Relaxed structures: P63/mmc BaNiO3(10-10) on P63mc AlN(11-20)

1 cell of BaNiO3(10-10) on 1 of AlN(11-20), with [0001] along [0001]; the film is strained by +4.4% and −4.3% in the plane and +0.5% along its normal. The learned potential PET-MAD placed the film on the substrate, for up to three pairs of terminations. DFT then relaxed up to 6 Å on each side of the interface, with the rest of the substrate held and the rest of the film rigid, and the same atoms of each slab alone.

The interface (24 Al, 10 Ba, 24 N, 10 Ni and 30 O atoms), relaxed in r2SCAN+rVV10:
98
Lattice="4.9718 0 0 0 5.3721 0 0 0 56" pbc="T T F"
N 3.107 0.896 7.155
N 0.623 4.478 7.156
Al 4.869 0.734 7.326
Al 2.385 4.64 7.323
Al 2.488 1.804 8.638
Al 0.001 3.568 8.637
N 0.591 1.79 8.675
N 3.077 3.582 8.673
N 3.063 0.905 10.231
Al 4.963 0.891 10.25
N 0.577 4.468 10.23
Al 2.478 4.482 10.249
N 0.582 1.79 11.783
Al 2.478 1.794 11.785
N 3.068 3.582 11.782
Al 4.963 3.579 11.785
N 3.066 0.895 13.331
Al 4.963 0.895 13.331
N 0.58 4.477 13.331
Al 2.478 4.477 13.331
N 0.58 1.791 14.882
Al 2.478 1.791 14.882
N 3.066 3.581 14.882
Al 4.963 3.581 14.882
N 3.066 0.895 16.433
Al 4.963 0.895 16.433
N 0.58 4.477 16.433
Al 2.478 4.477 16.433
N 0.58 1.791 17.984
Al 2.478 1.791 17.984
N 3.066 3.581 17.984
Al 4.963 3.581 17.984
N 3.072 0.893 19.526
Al 4.968 0.89 19.532
Al 2.478 4.475 19.539
N 0.579 4.469 19.555
N 0.588 1.78 21.075
Al 2.485 1.802 21.051
N 3.064 3.595 21.091
Al 4.968 3.576 21.13
Al 0.009 0.872 22.636
N 3.089 0.903 22.623
N 0.593 4.461 22.722
Al 2.49 4.501 22.682
Al 2.368 2.008 23.91
N 0.626 1.774 24.108
N 3.121 3.594 24.144
Al 4.92 3.471 24.262
O 0.028 3.615 26.222
Ba 4.57 0.861 26.321
O 2.471 2.345 27.031
O 2.461 4.803 27.091
Ni 1.239 3.563 27.692
Ni 3.701 3.569 27.71
O 4.962 2.349 28.415
O 4.97 4.752 28.463
O 2.498 3.539 29.123
Ba 2.125 0.869 29.401
Ba 4.594 3.551 30.992
O 4.461 0.866 31.22
O 1.976 2.083 31.921
O 1.974 5.021 31.924
Ni 0.733 0.867 32.646
Ni 3.219 0.867 32.646
O 4.462 2.084 33.369
O 4.461 5.023 33.37
O 1.975 0.868 34.072
Ba 1.975 3.553 34.281
Ba 4.461 0.867 35.899
O 4.461 3.552 36.108
O 1.974 2.335 36.812
O 1.976 4.769 36.809
Ni 0.733 3.553 37.534
Ni 3.219 3.553 37.534
O 4.461 2.337 38.258
O 4.462 4.77 38.257
O 1.975 3.554 38.96
Ba 1.975 0.866 39.169
Ba 4.461 3.553 40.787
O 4.461 0.866 40.996
O 1.976 2.083 41.697
O 1.974 5.021 41.7
Ni 0.733 0.867 42.422
Ni 3.219 0.867 42.422
O 4.462 2.084 43.145
O 4.461 5.023 43.146
O 1.975 0.868 43.848
Ba 1.975 3.553 44.056
Ba 4.457 0.867 45.675
O 4.471 3.555 45.945
O 1.984 2.321 46.655
O 1.984 4.786 46.653
Ni 0.731 3.555 47.385
Ni 3.235 3.554 47.386
O 4.47 2.31 48.069
O 4.47 4.797 48.071
Ba 1.973 0.87 48.83
O 1.982 3.554 48.783

The strained slab of P63/mmc BaNiO3(10-10) alone (10 Ba, 10 Ni and 30 O atoms), relaxed in r2SCAN+rVV10:
50
Lattice="4.9718 0 0 0 5.3721 0 0 0 35.84" pbc="T T F"
Ba 4.718 0.862 6.647
O 0.006 3.547 6.698
O 2.501 2.317 7.405
O 2.501 4.778 7.404
Ni 1.258 3.548 8.082
Ni 3.729 3.548 8.096
O 0.015 2.326 8.813
O 0.014 4.769 8.812
O 2.503 3.548 9.52
Ba 2.199 0.862 9.793
Ba 4.646 3.548 11.38
O 4.525 0.862 11.617
O 2.04 2.079 12.318
O 2.039 5.016 12.321
Ni 0.797 0.863 13.043
Ni 3.283 0.863 13.043
O 4.526 2.079 13.765
O 4.525 5.018 13.767
O 2.04 0.863 14.469
Ba 2.04 3.548 14.677
Ba 4.526 0.862 16.296
O 4.525 3.548 16.505
O 2.039 2.33 17.209
O 2.04 4.765 17.206
Ni 0.797 3.549 17.931
Ni 3.283 3.549 17.931
O 4.525 2.332 18.655
O 4.526 4.765 18.653
O 2.04 3.549 19.357
Ba 2.04 0.862 19.565
Ba 4.526 3.548 21.184
O 4.525 0.862 21.393
O 2.04 2.079 22.093
O 2.039 5.016 22.097
Ni 0.797 0.863 22.819
Ni 3.283 0.863 22.819
O 4.526 2.079 23.541
O 4.525 5.018 23.543
O 2.04 0.863 24.245
Ba 2.04 3.548 24.453
Ba 4.522 0.863 26.072
O 4.536 3.55 26.342
O 2.049 4.781 27.05
O 2.048 2.316 27.052
Ni 3.3 3.55 27.783
Ni 0.795 3.55 27.782
O 4.534 2.306 28.466
O 4.534 4.793 28.468
Ba 2.038 0.865 29.227
O 2.046 3.549 29.179
